Relaxed crystal structures

Rb4Pb3Sn (I-4), relaxed in r2SCAN+rVV10:
{"group": "I-4", "cell": {"a": 11.793, "c": 19.37}, "sites": [["Sn", "8g", 0.1085, 0.063, 0.946], ["Pb", "8g", 0.8849, 0.0627, 0.4429], ["Pb", "8g", 0.8859, 0.4353, 0.3066], ["Pb", "8g", 0.3847, 0.0627, 0.3068], ["Rb", "8g", 0.2487, 0.1379, 0.1247], ["Rb", "8g", 0.7478, 0.1396, 0.6238], ["Rb", "8g", 0.1179, 0.3772, 0.0001], ["Rb", "8g", 0.8819, 0.1196, 0.2484]]}

Cs3AuPb2Sn2 (Pmmn), relaxed in r2SCAN+rVV10:
{"group": "Pmmn", "origin": 1, "cell": {"a": 13.518, "b": 7.515, "c": 6.741}, "sites": [["Sn", "4e", 0, 0.2058, 0.0483], ["Pb", "4f", 0.1194, 0, 0.346], ["Au", "2a", 0, 0, 0.704], ["Cs", "2b", 0, 0.5, 0.5598], ["Cs", "4f", 0.261, 0, 0.8414]]}

CsRb2AuPb2Sn2 (Pmmn), relaxed in r2SCAN+rVV10:
{"group": "Pmmn", "origin": 1, "cell": {"a": 12.636, "b": 7.482, "c": 6.746}, "sites": [["Sn", "4e", 0, 0.2066, 0.0511], ["Pb", "4f", 0.1282, 0, 0.3487], ["Au", "2a", 0, 0, 0.706], ["Cs", "2b", 0, 0.5, 0.5675], ["Rb", "4f", 0.262, 0, 0.8437]]}

CsRb2AuPb3Sn (Pmn21), relaxed in r2SCAN+rVV10:
{"group": "Pmn2_1", "cell": {"a": 12.772, "b": 6.81, "c": 7.4}, "sites": [["Sn", "2a", 0, 0.0451, 0.206], ["Pb", "2a", 0, 0.0449, 0.7764], ["Pb", "4b", 0.1268, 0.3426, -0.0001], ["Au", "2a", 0, 0.6969, 0.0086], ["Cs", "2a", 0, 0.5622, 0.4994], ["Rb", "4b", 0.258, 0.8367, -0.0063]]}

Ba2HgSn (Fm-3m), relaxed in r2SCAN+rVV10:
{"group": "Fm-3m", "cell": {"a": 8.371}, "sites": [["Ba", "8c", 0.25, 0.25, 0.25], ["Hg", "4b", 0.5, 0.5, 0.5], ["Sn", "4a", 0, 0, 0]]}

CsRbKAuPb3Sn (Pc), relaxed in r2SCAN+rVV10:
{"group": "Pn", "cell": {"a": 12.446, "b": 6.805, "c": 7.373, "beta": 90.14}, "sites": [["Sn", "2a", 0, 0.0474, 0.207], ["Pb", "2a", 0.0003, 0.0469, 0.7755], ["Pb", "2a", 0.1292, 0.3453, 0.0007], ["Pb", "2a", 0.8685, 0.3444, -0.001], ["Au", "2a", -0.0034, 0.6988, 0.0089], ["Cs", "2a", 0.0022, 0.5648, 0.4998], ["Rb", "2a", 0.2589, 0.8371, 0.9932], ["K", "2a", 0.7431, 0.8428, 0.993]]}

CsRbKAuPb3Sn (Pc), relaxed in r2SCAN:
{"group": "Pn", "cell": {"a": 12.691, "b": 6.853, "c": 7.481, "beta": 90.16}, "sites": [["Sn", "2a", 0, 0.0499, 0.205], ["Pb", "2a", 0.0003, 0.0501, 0.7783], ["Pb", "2a", 0.1265, 0.3478, 0.0014], ["Pb", "2a", 0.8713, 0.347, 0.9995], ["Au", "2a", 0.9968, 0.7025, 0.0095], ["Cs", "2a", 0.0031, 0.5676, 0.4998], ["Rb", "2a", 0.2582, 0.8397, 0.993], ["K", "2a", 0.7447, 0.8451, 0.9927]]}

CsRbKAuPb3Sn (Pmn21), relaxed in r2SCAN+rVV10:
{"group": "Pmn2_1", "cell": {"a": 7.29, "b": 6.818, "c": 12.568}, "sites": [["Pb", "4b", 0.2224, 0.0366, 0], ["Pb", "2a", 0, 0.3317, 0.1317], ["Sn", "2a", 0, 0.3346, 0.8781], ["Au", "2a", 0, 0.6792, 0.9943], ["Cs", "2a", 0, 0.4438, 0.5104], ["Rb", "2a", 0, 0.8218, 0.2572], ["K", "2a", 0, 0.8391, 0.7473]]}

CsRbKAuPb3Sn (P21/m), relaxed in r2SCAN+rVV10:
{"group": "P2_1/m", "cell": {"a": 12.617, "b": 7.267, "c": 6.814, "beta": 89.08}, "sites": [["Pb", "4f", 0.7441, 0.0262, 0.0361], ["Pb", "2e", 0.8736, 0.25, 0.3296], ["Sn", "2e", 0.6215, 0.25, 0.336], ["Au", "2e", 0.7401, 0.25, 0.679], ["Cs", "2e", 0.7234, 0.75, 0.5562], ["Rb", "2e", 0.005, 0.25, 0.8185], ["K", "2e", 0.4957, 0.25, 0.8411]]}
